Relaxed point defects in AuO4Sc2Li2Cl (R-3m)

Each is one defect in a periodic cell, named by the atoms that it adds and removes. Nearby atoms may have rearranged, and its site needn't be the most stable one. Unless it was free, the lattice is the bulk crystal's, which may come from another functional.

Sc in place of one O atom (Au9Cl9Li18O35Sc19, charge -4, atomic moments summing to 0.8 μB), loosely relaxed in r2SCAN:
90
Lattice="-4.8143 -8.3387 0 4.8143 -8.3387 0 1.6048 -4.6326 14.0552" pbc="T T T"
Au 1.48 -14.045 0.017
Au 2.809 -6.803 0.009
Au -2.037 -9.299 0.082
Au -4.491 -8.122 0.559
Sc 2.699 -9.404 0.928
O 1.73 -13.846 2.084
O 0.115 -5.432 2.109
O -1.483 -13.72 2.224
O -3.031 -11.09 2.303
O 0.086 -11.031 2.273
O -1.406 -8.195 2.366
O 3.268 -10.67 2.496
O 1.898 -8.476 2.541
Sc 1.764 -6.408 2.99
Sc 0.121 -3.546 3.042
Sc 0.085 -14.65 3.066
Sc 1.707 -11.952 3.064
Sc -2.986 -9.228 3.058
Sc -1.515 -11.99 3.216
Sc 0.082 -9.203 3.234
Sc -1.466 -6.396 3.167
Sc 3.177 -9.264 4.001
O 1.63 -15.666 4.176
O 3.304 -12.858 4.222
O 3.448 -7.23 4.249
O 0.189 -12.959 4.264
O -1.528 -10.065 4.343
O 5.085 -9.99 4.273
O 0.175 -7.263 4.304
O 1.653 -4.612 4.262
O 1.52 -10.314 4.498
Li 0.211 -5.468 5.413
Li 0.37 -16.485 5.46
Li -1.55 -13.936 5.488
Li 1.564 -13.861 5.477
Li -3.167 -10.975 5.485
Li 0.124 -11.101 5.583
Li -1.605 -8.384 5.555
Li 3.096 -11.521 5.653
Li 1.246 -8.065 5.711
Cl 3.224 -9.227 6.67
Cl -1.55 -6.448 6.913
Cl 0.037 -14.814 7.025
Cl -1.57 -12.019 6.954
Cl 0.054 -3.649 6.983
Cl 1.633 -17.57 7.068
Cl 0 -9.251 7.1
Cl 1.678 -6.411 7.079
Cl 1.6 -12.063 7.167
Li 1.595 -15.741 8.603
Li -0.034 -13.032 8.611
Li 3.33 -12.967 8.57
Li -1.604 -10.197 8.639
Li 4.846 -10.19 8.618
Li 1.663 -10.141 8.615
Li 0.072 -7.36 8.575
Li 3.269 -7.401 8.617
Li 1.62 -4.582 8.618
O 0.036 -16.7 9.728
O -1.566 -13.89 9.719
O 1.604 -13.938 9.698
O -3.163 -11.102 9.749
O 3.237 -11.064 9.709
O -1.609 -8.419 9.748
O 1.649 -8.394 9.705
O 0.05 -5.532 9.656
O 0.004 -11.062 9.768
Sc 3.24 -14.822 10.818
Sc 1.602 -17.626 10.935
Sc -1.578 -12.076 10.933
Sc 1.645 -12.067 10.863
Sc 3.27 -9.259 10.919
Sc 0.03 -9.247 10.885
Sc 1.648 -6.47 10.905
Sc 0.025 -14.811 10.956
Sc 4.854 -12.053 10.952
O 3.237 -13.011 11.682
O 0.047 -12.94 11.744
O 0.016 -7.389 11.653
O 1.649 -15.773 11.832
O 3.241 -7.428 11.779
O 1.639 -4.64 11.822
O 1.646 -10.173 11.915
O 4.838 -10.189 11.861
O -1.621 -10.241 11.999
Au 1.99 -15.431 14.016
Au 1.818 -9.999 14.015
Au -0.278 -8.2 13.999
Au 2.102 -7.051 14.044
Au 1.968 -12.704 14.053

Sc in place of one Cl atom (Au9Cl8Li18O36Sc19, charge +2, atomic moments summing to 1.4 μB), relaxed in r2SCAN:
90
Lattice="-4.8143 -8.3387 0 4.8143 -8.3387 0 1.6048 -4.6326 14.0552" pbc="T T T"
Au -0.021 -11.153 0.047
Au 1.604 -8.379 0.009
Au -0.001 -5.55 0.011
Au 3.201 -5.557 0.021
Au -1.601 -2.811 0.02
Au 1.618 -2.819 0.04
O -0.002 -16.751 1.994
O 1.639 -13.905 2.022
O 1.617 -8.4 2.033
O -1.592 -8.327 2.012
O -1.605 -13.911 2.058
O -3.174 -11.187 2.095
O -0.025 -11.183 2.099
O 3.217 -11.186 2.068
O -0.008 -5.568 2.051
Sc 0.04 -14.878 2.901
Sc -3.184 -9.281 2.954
Sc -0.011 -9.281 2.969
Sc 3.221 -9.324 3.015
Sc 1.587 -6.532 2.958
Sc 1.599 -12.081 3.057
Sc -1.597 -6.494 3.062
Sc 0.019 -3.739 3.072
Sc -1.601 -12.102 3.189
O 1.61 -15.775 4.113
O 3.224 -7.53 4.103
O -0.002 -7.435 4.136
O -0.005 -13.144 4.164
O 3.206 -12.963 4.195
O 1.589 -10.212 4.17
O 4.847 -10.198 4.159
O -1.601 -10.128 4.162
O 1.624 -4.778 4.185
Li -1.518 -14.365 5.08
Li -3.255 -10.666 5.341
Li 0.035 -10.657 5.346
Li -0.041 -16.753 5.38
Li 1.522 -13.941 5.386
Li 3.165 -11.194 5.407
Li 1.659 -8.405 5.412
Li -1.603 -8.205 5.425
Li 0.09 -5.603 5.415
Sc -1.613 -12.631 6.841
Cl -0.091 -14.806 7.01
Cl 3.194 -14.536 7.041
Cl 1.048 -11.994 6.992
Cl 3.214 -9.459 7.034
Cl 1.702 -6.469 7.019
Cl 0.531 -3.673 6.983
Cl 1.645 -17.456 7.052
Cl -0.063 -9.114 7.059
Li 1.67 -15.649 8.634
Li 1.51 -10.159 8.617
Li 4.902 -10.173 8.619
Li 3.208 -7.509 8.644
Li -0.078 -7.291 8.617
Li -1.622 -9.95 8.658
Li 3.202 -12.933 8.784
Li 0.216 -13.037 8.922
Li 1.37 -4.682 8.916
O -0.015 -16.673 9.912
O -1.602 -13.892 9.875
O 1.612 -13.893 9.926
O 3.205 -11.166 9.927
O -3.261 -11.107 9.922
O 0.039 -11.111 9.921
O -1.616 -8.314 9.902
O 1.614 -8.338 9.901
O -0.021 -5.553 9.919
Sc 1.587 -17.593 11.042
Sc -1.61 -12.023 10.964
Sc 0.003 -9.256 11.026
Sc 3.203 -9.269 10.995
Sc -0.016 -14.845 11.07
Sc 3.2 -14.834 11.064
Sc 1.604 -12.023 11.107
Sc 4.798 -12.025 11.107
Sc 1.609 -6.507 11.052
O 1.594 -15.751 12.046
O -0.032 -12.971 11.996
O 3.202 -12.986 12.038
O -1.609 -10.188 11.988
O 1.607 -10.166 12.027
O 4.797 -10.17 12.033
O 0 -7.413 12.026
O 3.2 -7.424 12.036
O 1.625 -4.634 11.984
Au -0.008 -12.97 14.031
Au -1.59 -10.193 14.032
Au 1.618 -4.668 14.016

Sc in place of one Cl atom (Au9Cl8Li18O36Sc19, charge +4), loosely relaxed in r2SCAN:
90
Lattice="-4.8143 -8.3387 0 4.8143 -8.3387 0 1.6048 -4.6326 14.0552" pbc="T T T"
Au -1.604 -13.872 0.021
Au -0.022 -11.118 0.017
Au 0.004 -5.51 0.028
Au -1.588 -2.783 0.005
Au 1.595 -8.388 0.063
O 0.013 -16.791 1.978
O -1.606 -13.994 2.03
O 1.637 -13.95 2.01
O -3.19 -11.2 2.009
O 0 -11.189 2.049
O 3.221 -11.213 2.039
O -1.587 -8.386 1.999
O 0.006 -5.62 2.045
O 1.606 -8.445 2.065
Sc 0.042 -14.927 2.903
Sc -3.179 -9.326 2.946
Sc -1.598 -12.143 3.019
Sc 1.6 -12.118 3.018
Sc 3.23 -9.354 2.982
Sc -0.016 -9.32 2.991
Sc 1.588 -6.583 2.979
Sc -1.595 -6.541 3.02
Sc 0.029 -3.777 3.017
O 1.618 -15.813 4.105
O -0.019 -13.137 4.107
O -1.604 -10.263 4.146
O 4.855 -10.258 4.146
O -0.021 -7.465 4.137
O 3.241 -7.549 4.104
O 1.657 -4.778 4.13
O 3.217 -13.001 4.165
O 1.594 -10.271 4.173
Li -1.543 -14.22 4.97
Li 3.203 -11.255 5.235
Li -0.029 -16.863 5.295
Li 1.525 -13.997 5.313
Li -3.178 -10.804 5.268
Li -0.031 -10.798 5.272
Li 0.061 -5.652 5.342
Li 1.701 -8.586 5.358
Li -1.608 -8.188 5.411
Cl -0.108 -15.085 6.943
Cl 1.704 -6.755 6.934
Cl 1.647 -17.483 7.016
Cl -0.061 -9.137 7.024
Cl 3.182 -14.344 7.067
Cl 0.476 -12.123 7.059
Cl 3.21 -9.892 7.105
Cl 1.052 -3.806 7.054
Sc -1.629 -13.324 7.597
Li 3.208 -7.972 8.507
Li 1.704 -15.591 8.588
Li -1.617 -9.76 8.628
Li -0.129 -7.243 8.576
Li 1.411 -10.136 8.674
Li 5.004 -10.142 8.665
Li 3.199 -12.835 8.91
Li 0.376 -12.7 9.171
Li 1.201 -4.348 9.171
O -1.621 -13.514 9.505
O -0.026 -16.609 9.879
O 1.622 -8.276 9.873
O -1.612 -8.226 9.881
O 1.625 -13.795 9.968
O -3.276 -11.006 9.976
O 0.058 -11.014 9.982
O -0.043 -5.455 9.96
O 3.2 -11.124 10.07
Sc 1.585 -17.507 11.021
Sc 0.007 -9.166 11.017
Sc 3.202 -9.183 11.03
Sc 1.537 -6.459 11.029
Sc 0.056 -14.8 11.052
Sc 3.201 -14.754 11.052
Sc -1.613 -11.86 11.066
Sc 1.625 -11.925 11.292
Sc 4.77 -11.926 11.291
O 3.197 -7.275 11.941
O 1.668 -4.599 11.949
O 1.584 -15.673 12.021
O -0.084 -12.937 11.963
O -1.609 -10.053 11.999
O 0.011 -7.33 12.01
O 3.2 -12.957 12.109
O 1.597 -10.03 12.06
O 4.81 -10.032 12.057
Au -1.603 -15.718 14.014
Au -3.169 -13.007 13.999
Au -0.039 -12.984 14.017
Au -1.586 -10.158 14.038

Sc in place of one Cl atom (Au9Cl8Li18O36Sc19, charge +3, atomic moments summing to 0.7 μB), loosely relaxed in r2SCAN:
90
Lattice="-4.8143 -8.3387 0 4.8143 -8.3387 0 1.6048 -4.6326 14.0552" pbc="T T T"
Au -1.605 -13.869 0.014
Au -0.023 -11.114 0.003
Au 0.004 -5.509 0.026
Au 1.595 -8.381 0.064
O 0.013 -16.791 1.996
O -1.609 -13.997 2.031
O 1.634 -13.95 2.016
O -3.195 -11.197 2.015
O 0.001 -11.186 2.046
O 3.218 -11.21 2.037
O -1.591 -8.395 2.025
O 1.599 -8.446 2.073
O 0.002 -5.619 2.052
Sc 0.039 -14.927 2.924
Sc -1.599 -12.143 3.019
Sc 1.599 -12.114 3.026
Sc 3.225 -9.356 2.999
Sc -3.186 -9.332 2.982
Sc -0.015 -9.327 3.025
Sc 1.584 -6.585 2.995
Sc -1.599 -6.542 3.04
Sc 0.024 -3.774 3.028
O 1.618 -15.814 4.117
O -0.025 -13.126 4.116
O -0.026 -7.466 4.146
O 3.237 -7.545 4.102
O 1.654 -4.768 4.134
O 3.212 -12.994 4.175
O -1.607 -10.284 4.162
O 1.596 -10.269 4.18
O 4.845 -10.259 4.157
Li -1.545 -14.241 5.031
Li -0.031 -16.846 5.345
Li 3.202 -11.26 5.296
Li -3.179 -10.863 5.329
Li -0.037 -10.861 5.338
Li 1.515 -13.958 5.372
Li 1.688 -8.567 5.409
Li 0.069 -5.63 5.397
Li -1.614 -8.176 5.462
Cl -0.088 -14.999 6.905
Cl 1.695 -6.676 6.909
Cl 1.641 -17.516 7.012
Cl 0.816 -12.128 7.044
Cl -0.072 -9.176 7.015
Cl 0.76 -3.812 7.031
Cl 3.188 -14.481 7.064
Cl 3.212 -9.746 7.072
Sc -1.615 -13.188 7.601
Li 3.211 -7.844 8.473
Li -0.105 -7.301 8.54
Li 1.68 -15.65 8.55
Li 1.428 -10.16 8.623
Li 4.978 -10.168 8.622
Li -1.624 -9.921 8.572
Li 3.198 -12.857 8.855
Li 0.426 -12.691 9.116
Li 1.158 -4.346 9.109
O -1.61 -13.563 9.619
O -0.021 -16.604 9.86
O 1.619 -8.272 9.855
O -1.611 -8.24 9.872
O 1.638 -13.784 9.964
O 3.204 -11.123 10.044
O -3.282 -11.021 9.959
O 0.071 -11.026 9.971
O -0.051 -5.446 9.955
Sc 1.591 -17.506 11.003
Sc 0.03 -14.77 11.006
Sc 3.203 -14.754 11.041
Sc 0.004 -9.167 11.001
Sc 3.203 -9.18 10.992
Sc 1.564 -6.432 10.988
Sc -1.61 -11.894 11.05
Sc 1.624 -11.921 11.276
Sc 4.777 -11.923 11.27
O 3.199 -7.282 11.935
O 1.571 -15.665 12.001
O -0.065 -12.928 11.991
O -1.608 -10.064 11.989
O 4.805 -10.028 12.045
O 0.026 -7.323 11.992
O 1.656 -4.59 11.972
O 3.204 -12.95 12.106
O 1.606 -10.026 12.053
Au -1.603 -15.721 14.011
Au -3.178 -13.001 14.017
Au -0.031 -12.979 14.04
Au -1.587 -10.161 14.034
Au 0.017 -7.412 14.048

Sc in place of one Cl atom (Au9Cl8Li18O36Sc19, charge +1, atomic moments summing to 0.7 μB), loosely relaxed in r2SCAN:
90
Lattice="-4.8143 -8.3387 0 4.8143 -8.3387 0 1.6048 -4.6326 14.0552" pbc="T T T"
Au -1.61 -13.887 0.046
Au 1.605 -8.374 0.006
Au -0.002 -5.554 0.016
Au -1.61 -2.817 0.02
Au -0.022 -11.167 0.064
Au 1.62 -2.837 0.079
O -0.007 -16.739 1.978
O 1.639 -13.899 1.993
O 1.619 -8.386 2.029
O -1.594 -8.311 1.979
O -1.609 -13.88 2.087
O -3.163 -11.193 2.13
O -0.043 -11.189 2.121
O 3.217 -11.177 2.066
O -0.014 -5.559 2.052
Sc 0.038 -14.863 2.891
Sc -3.181 -9.266 2.932
Sc -0.019 -9.267 2.95
Sc 1.6 -12.083 3.047
Sc 3.219 -9.311 3.016
Sc -1.603 -6.493 3.045
Sc 1.585 -6.521 2.963
Sc 0.013 -3.736 3.079
Sc -1.603 -12.09 3.288
O 1.605 -15.767 4.1
O 4.843 -10.18 4.144
O 3.226 -7.511 4.101
O -0.008 -7.428 4.131
O 0.039 -13.151 4.156
O 3.198 -12.971 4.178
O 1.587 -10.2 4.151
O -1.603 -10.065 4.15
O 1.574 -4.783 4.187
Li -1.507 -14.372 5.138
Li -3.267 -10.645 5.343
Li 0.046 -10.641 5.349
Li -0.037 -16.731 5.377
Li 1.539 -13.927 5.389
Li 3.156 -11.185 5.449
Li 1.653 -8.386 5.413
Li -1.601 -8.233 5.402
Li 0.07 -5.598 5.421
Sc -1.611 -12.577 6.826
Cl 0.412 -3.66 6.947
Cl 1.622 -17.46 7.044
Cl 3.196 -14.608 7.038
Cl 1.177 -11.984 6.95
Cl 3.216 -9.36 7.038
Cl 1.709 -6.406 7.039
Cl -0.091 -14.739 7.054
Cl -0.042 -9.127 7.057
Li 1.532 -10.166 8.636
Li 4.878 -10.179 8.643
Li -1.627 -10.022 8.607
Li -0.067 -7.308 8.633
Li 1.662 -15.671 8.657
Li 3.205 -7.461 8.698
Li 3.206 -12.941 8.762
Li 0.243 -13.037 8.862
Li 1.343 -4.675 8.859
O -0.007 -16.684 9.94
O -1.6 -14.043 9.942
O 1.613 -13.908 9.929
O 3.211 -11.162 9.932
O -3.329 -11.086 9.918
O 0.112 -11.092 9.911
O -1.617 -8.33 9.905
O 1.615 -8.346 9.923
O -0.017 -5.567 9.923
Sc -1.611 -12.057 10.787
Sc 0.003 -9.279 11.029
Sc 3.206 -9.277 11.008
Sc 1.591 -17.619 11.055
Sc -0.031 -14.856 11.109
Sc 3.2 -14.847 11.054
Sc 1.605 -12.032 11.104
Sc 4.806 -12.032 11.112
Sc 1.627 -6.516 11.091
O -1.604 -10.246 11.947
O -0.048 -12.957 11.96
O 3.204 -13.003 12.038
O 1.614 -10.175 12.039
O -0.011 -7.433 12.033
O 1.646 -4.624 11.962
O 1.61 -15.77 12.065
O 4.792 -10.18 12.06
O 3.2 -7.466 12.092
Au -3.185 -12.991 13.995
Au -0.018 -12.953 13.996
Au -1.592 -10.215 13.997

Sc in place of one Li atom (Au9Cl9Li17O36Sc19, charge +2), loosely relaxed in r2SCAN:
90
Lattice="-4.8143 -8.3387 0 4.8143 -8.3387 0 1.6048 -4.6326 14.0552" pbc="T T T"
Au 0 -5.558 0.024
O 0.003 -16.672 1.989
O -1.654 -13.9 2.046
O 1.66 -13.902 2.043
O -3.243 -11.153 2.045
O 3.246 -11.156 2.045
O 0.001 -11.115 2.033
O -1.585 -8.285 2.046
O 1.588 -8.285 2.042
O 0.002 -5.555 2.103
Sc 0.003 -14.767 2.874
Sc -3.163 -9.287 2.875
Sc 3.166 -9.285 2.875
Sc -1.597 -12.034 3.038
Sc 1.599 -12.037 3.037
Sc 0.005 -9.27 3.035
Sc -1.581 -6.468 3.095
Sc 1.587 -6.47 3.094
Sc 0.004 -3.728 3.096
O -0.001 -12.979 4.108
O -1.613 -10.177 4.107
O 1.616 -10.182 4.107
O 1.493 -15.809 4.172
O 3.194 -12.957 4.186
O 4.813 -10.06 4.167
O 3.325 -7.474 4.171
O 0.002 -7.428 4.183
O 1.624 -4.62 4.187
Sc 0.003 -16.678 5.364
Li -1.63 -13.785 5.503
Li 1.634 -13.793 5.501
Li -3.128 -11.203 5.505
Li 3.128 -11.201 5.505
Li 0.005 -11.12 5.529
Li -1.497 -8.385 5.498
Li 1.499 -8.375 5.496
Li -0.002 -5.567 5.581
Cl 0.002 -14.789 7.014
Cl 4.813 -12.029 7.002
Cl -3.177 -9.287 7.014
Cl 3.178 -9.287 7.009
Cl -1.623 -6.501 7.002
Cl 1.624 -6.5 6.999
Cl -1.593 -12.039 7.055
Cl 1.597 -12.042 7.057
Cl 0.003 -9.278 7.054
Li 1.643 -15.732 8.648
Li 3.217 -12.991 8.58
Li -1.557 -10.212 8.65
Li 4.81 -10.24 8.646
Li -0.005 -7.402 8.58
Li 3.173 -7.394 8.646
Li 1.591 -4.645 8.573
Li 0.004 -12.921 8.65
Li 1.555 -10.222 8.658
O -0.006 -16.681 9.887
O -1.601 -13.906 9.886
O 1.598 -13.902 9.895
O -3.216 -11.112 9.886
O 0.002 -11.119 9.899
O 3.204 -11.112 9.895
O -1.611 -8.344 9.895
O 1.606 -8.348 9.896
O -0.008 -5.565 9.883
Sc 1.599 -17.606 11.008
Sc -0.005 -14.83 11.009
Sc 3.204 -14.828 11.004
Sc -1.614 -12.049 11.001
Sc 1.606 -12.049 11.02
Sc 4.807 -12.05 10.992
Sc -0.004 -9.264 11.02
Sc 3.204 -9.268 11.016
Sc 1.598 -6.49 10.992
O 1.6 -15.755 12.007
O -0.008 -12.974 12.006
O 3.21 -12.977 12.006
O -1.611 -10.198 12.006
O 1.6 -10.196 12.03
O 4.811 -10.2 12.008
O -0.004 -7.411 12.006
O 3.201 -7.412 12.008
O 1.598 -4.637 11.98
Au 1.604 -15.751 14.04
Au -3.207 -12.967 14.002
Au 0.007 -12.95 14.043
Au 3.204 -12.954 14.041
Au -1.581 -10.195 14.041
Au 4.793 -10.194 14.044
Au 0.014 -7.427 14.041
Au 3.194 -7.423 14.044

Sc in place of one Li atom (Au9Cl9Li17O36Sc19, charge +1, atomic moments summing to 0.7 μB), loosely relaxed in r2SCAN:
90
Lattice="-4.8143 -8.3387 0 4.8143 -8.3387 0 1.6048 -4.6326 14.0552" pbc="T T T"
Au 0.027 -5.568 0.025
O -0.001 -16.671 2.007
O 1.647 -13.891 2.036
O 3.226 -11.154 2.037
O -3.233 -11.142 2.043
O 0.007 -11.116 2.036
O -1.587 -8.304 2.037
O -1.648 -13.906 2.054
O 1.587 -8.295 2.05
O -0.001 -5.557 2.105
Sc 0.003 -14.771 2.908
Sc 3.168 -9.29 2.896
Sc -1.607 -12.029 3.024
Sc -3.189 -9.272 2.959
Sc -0.012 -9.267 3.035
Sc 1.599 -12.039 3.058
Sc -1.603 -6.479 3.094
Sc 1.58 -6.469 3.091
Sc -0.004 -3.709 3.095
O -0.012 -12.97 4.126
O -1.614 -10.185 4.138
O 1.601 -10.179 4.128
O 1.514 -15.752 4.19
O 3.17 -12.949 4.205
O 4.765 -10.105 4.195
O 3.306 -7.473 4.19
O -0.002 -7.432 4.194
O 1.622 -4.619 4.191
Sc 0.006 -16.681 5.372
Li -1.621 -13.781 5.481
Li 1.636 -13.793 5.48
Li -3.122 -11.211 5.492
Li 3.134 -11.194 5.478
Li 0 -11.12 5.499
Li -1.485 -8.374 5.49
Li 1.504 -8.383 5.481
Li -0.009 -5.56 5.558
Cl 0.001 -14.801 7.035
Cl 3.193 -14.838 7.012
Cl 4.815 -12.027 7.01
Cl -3.184 -9.281 7.026
Cl 3.192 -9.278 7.035
Cl 1.624 -6.498 6.995
Cl -1.591 -12.04 7.058
Cl 1.597 -12.04 7.056
Cl 0.003 -9.278 7.058
Li 1.643 -15.731 8.639
Li 3.219 -12.987 8.579
Li 0.009 -12.928 8.638
Li -1.561 -10.211 8.64
Li 1.565 -10.219 8.647
Li 4.81 -10.236 8.642
Li -0.002 -7.398 8.578
Li 3.174 -7.395 8.636
Li 1.589 -4.646 8.567
O 0 -16.682 9.883
O -1.6 -13.906 9.879
O 1.604 -13.903 9.889
O -3.21 -11.116 9.881
O 0.005 -11.121 9.883
O 3.208 -11.116 9.891
O -1.608 -8.344 9.887
O 1.609 -8.346 9.886
O -0.003 -5.565 9.876
Sc 1.602 -17.608 11.002
Sc -0.003 -14.828 11
Sc 3.209 -14.828 11
Sc -1.608 -12.05 10.993
Sc 1.605 -12.049 11.015
Sc 4.811 -12.05 10.993
Sc -0.001 -9.266 11.011
Sc 3.205 -9.269 11.009
Sc 1.601 -6.49 10.988
O 1.603 -15.756 11.997
O -0.007 -12.975 11.993
O 3.214 -12.978 12
O -1.606 -10.2 11.996
O 1.599 -10.194 12.007
O 4.816 -10.201 11.998
O 0.001 -7.413 11.997
O 3.203 -7.41 11.993
O 1.604 -4.638 11.98
Au 1.595 -15.749 14.041
Au -3.201 -12.973 14.019
Au 0.039 -12.96 14.043
Au 3.194 -12.95 14.046
Au -1.576 -10.193 14.039
Au 4.776 -10.185 14.047
Au 3.221 -7.454 14.045
Au 0.011 -7.428 14.04

Sc in place of one Au atom (Au8Cl9Li18O36Sc19, charge +2), relaxed in r2SCAN:
90
Lattice="-4.8143 -8.3387 0 4.8143 -8.3387 0 1.6048 -4.6326 14.0552" pbc="T T T"
Au -1.559 -13.958 0.002
Au 3.245 -11.023 -0.001
Au 1.691 -8.351 -0.001
Au -0.008 -5.553 0.001
Au 1.56 -2.714 0
O 0.004 -16.672 1.971
O -1.583 -13.911 2.023
O 1.591 -13.915 2.024
O -3.213 -11.092 2.022
O 0.007 -11.114 2.027
O 3.22 -11.09 2.028
O -1.625 -8.339 2.023
O 1.632 -8.34 2.025
O 0.003 -5.554 2.031
Sc -1.598 -12.039 3.046
Sc 0.005 -9.263 3.048
Sc 0.005 -14.814 3.118
Sc 1.607 -12.039 3.05
Sc -3.201 -9.264 3.112
Sc 3.208 -9.264 3.11
Sc -1.599 -6.48 3.058
Sc 1.605 -6.481 3.059
Sc 0.002 -3.705 3.058
O 0.001 -12.965 4.138
O 3.207 -12.966 4.127
O -1.601 -10.19 4.135
O 1.604 -10.19 4.137
O 4.818 -10.187 4.148
O 0.002 -7.414 4.126
O 3.211 -7.408 4.149
O 1.614 -4.625 4.125
O 1.607 -15.749 4.151
Li 0 -16.678 5.546
Li -1.617 -13.885 5.527
Li 1.617 -13.887 5.526
Li -3.207 -11.13 5.525
Li 0 -11.116 5.509
Li 3.207 -11.127 5.524
Li -1.592 -8.331 5.524
Li 1.595 -8.333 5.522
Li 0 -5.557 5.519
Cl 0.001 -14.82 7.026
Cl -1.601 -12.04 7.032
Cl 1.604 -12.04 7.027
Cl 4.811 -12.042 7.024
Cl -3.207 -9.263 7.028
Cl 0.002 -9.265 7.026
Cl 3.206 -9.265 7.027
Cl -1.604 -6.484 7.028
Cl 1.603 -6.486 7.024
Li 1.604 -15.749 8.535
Li 0.016 -12.977 8.528
Li 3.2 -12.976 8.532
Li -1.603 -10.172 8.527
Li 1.605 -10.19 8.544
Li 4.814 -10.179 8.531
Li -0.009 -7.415 8.531
Li 3.219 -7.416 8.531
Li 1.599 -4.633 8.505
O -0.009 -16.679 9.929
O -1.608 -13.899 9.904
O 1.601 -13.891 9.928
O -3.216 -11.118 9.903
O 0.002 -11.115 9.913
O 3.205 -11.115 9.918
O -1.603 -8.342 9.927
O 1.603 -8.341 9.917
O -0.001 -5.556 9.905
Sc -1.6 -12.039 10.929
Sc 4.802 -12.04 10.946
Sc 1.6 -6.495 10.945
Sc 1.601 -17.601 10.995
Sc -0.001 -14.826 10.995
Sc 3.203 -14.826 10.997
Sc 1.6 -12.041 11.005
Sc -0.001 -9.266 11.003
Sc 3.203 -9.266 11.007
O 1.601 -15.752 12.023
O -0.029 -12.964 12.029
O 3.227 -12.967 12.028
O -1.616 -10.218 12.027
O 1.599 -10.191 12.027
O 4.818 -10.213 12.035
O 0.011 -7.393 12.026
O 3.189 -7.396 12.033
O 1.603 -4.631 12.075
Au 1.614 -15.749 14.053
Au -0.087 -12.955 14.054
Sc -3.16 -12.923 14.051
Au -1.643 -10.285 14.054

Au in place of one O atom (Au10Cl9Li18O35Sc18, charge +1), loosely relaxed in r2SCAN:
90
Lattice="-4.8143 -8.3387 0 4.8143 -8.3387 0 1.6048 -4.6326 14.0552" pbc="T T T"
Au 3.095 -11.223 0.02
Au -0.028 -11.121 0.028
Au -1.632 -8.365 0.003
Au 1.614 -8.364 0.018
Au -0.126 -1.062 1.08
O -1.69 -13.931 2.02
O 1.694 -13.863 2.023
O 0.002 -5.654 2.049
O 3.13 -11.267 2.098
O -3.16 -11.248 2.075
O -0.004 -11.221 2.083
O -1.613 -8.435 2.058
O 1.588 -8.436 2.076
Sc 0.001 -14.843 2.874
Sc -0.016 -9.346 3.01
Sc -1.609 -12.15 3.097
Sc -1.607 -6.567 3.052
Sc 1.594 -6.575 3.077
Sc -0.005 -3.81 3.064
Sc 1.585 -12.139 3.164
Sc -3.128 -9.403 3.174
Sc 3.092 -9.396 3.22
O 1.501 -15.839 3.996
O 3.311 -7.505 4.022
O -0.013 -13.152 4.115
O 4.805 -10.269 4.124
O 3.225 -13.068 4.201
O -1.584 -10.275 4.197
O 1.539 -10.264 4.229
O -0.02 -7.512 4.172
O 1.584 -4.721 4.182
Li -0.013 -16.61 5.423
Li 1.556 -13.954 5.521
Li -1.538 -13.93 5.503
Li -0.023 -5.561 5.505
Li -3.226 -11.226 5.572
Li 3.25 -11.224 5.61
Li -0.018 -11.011 5.589
Li -1.467 -8.377 5.58
Li 1.459 -8.415 5.598
Cl -3.213 -9.272 6.923
Cl -0.001 -14.852 7.045
Cl -1.591 -12.069 7.016
Cl 1.589 -12.076 6.999
Cl 3.21 -9.279 6.96
Cl -1.614 -6.501 7.004
Cl 1.613 -6.507 6.965
Cl 0.009 -3.733 7.102
Cl -0.007 -9.277 7.167
Li 4.842 -10.147 8.547
Li 1.626 -15.776 8.569
Li 0.007 -12.974 8.588
Li 3.174 -12.991 8.595
Li 1.672 -10.27 8.566
Li -1.704 -10.211 8.563
Li 3.18 -7.412 8.569
Li 0.004 -7.31 8.595
Li 1.649 -4.694 8.554
O 0.013 -16.631 9.887
O -1.585 -13.858 9.879
O 1.616 -13.847 9.915
O 0.025 -11.088 9.898
O 3.185 -11.073 9.882
O -3.19 -11.016 9.878
O -1.622 -8.269 9.897
O 1.625 -8.265 9.892
O -0.015 -5.548 9.889
Sc 0.018 -9.211 10.919
Sc 1.606 -17.542 11
Sc 0.004 -14.774 10.983
Sc 3.209 -14.776 11.021
Sc -1.607 -12.002 10.982
Sc 1.608 -11.997 11.026
Sc 4.832 -12.009 10.964
Sc 3.205 -9.216 10.968
Sc 1.613 -6.411 11.037
O 1.608 -4.564 11.905
O 1.594 -15.698 12.036
O -0.012 -12.928 12.02
O 3.233 -12.917 12.028
O -1.558 -10.095 11.996
O 1.603 -10.129 12.006
O 4.789 -10.14 11.99
O 0.002 -7.383 12.035
O 3.227 -7.37 12.016
Au 1.839 -20.209 14.024
Au -1.496 -15.815 14.049
Au 1.622 -10.215 14.049
Au 4.616 -10.114 14.026
Au -1.377 -9.916 14.026
